Relaxed crystal structures

GeTeSe (P21/c), relaxed in r2SCAN+D4:
{"group": "P2_1/c", "cell": {"a": 7.411, "b": 8.023, "c": 6.899, "beta": 112.09}, "sites": [["Ge", "4e", 0.1378, 0.133, 0.1498], ["Se", "4e", 0.2086, 0.623, 0.5187], ["Te", "4e", 0.285, 0.103, 0.5531]]}

SiTeS (P21/c), relaxed in r2SCAN+D4:
{"group": "P2_1/c", "cell": {"a": 6.625, "b": 8.952, "c": 5.862, "beta": 99.34}, "sites": [["Si", "4e", 0.1176, 0.1437, 0.1214], ["Te", "4e", 0.2583, 0.6042, 0.5145], ["S", "4e", 0.2292, 0.1558, 0.4857]]}

GeTeS (P21/c), relaxed in r2SCAN+D4:
{"group": "P2_1/c", "cell": {"a": 6.539, "b": 9.044, "c": 6, "beta": 98.34}, "sites": [["Ge", "4e", 0.124, 0.1417, 0.1315], ["Te", "4e", 0.2683, 0.6091, 0.5089], ["S", "4e", 0.2415, 0.148, 0.5001]]}
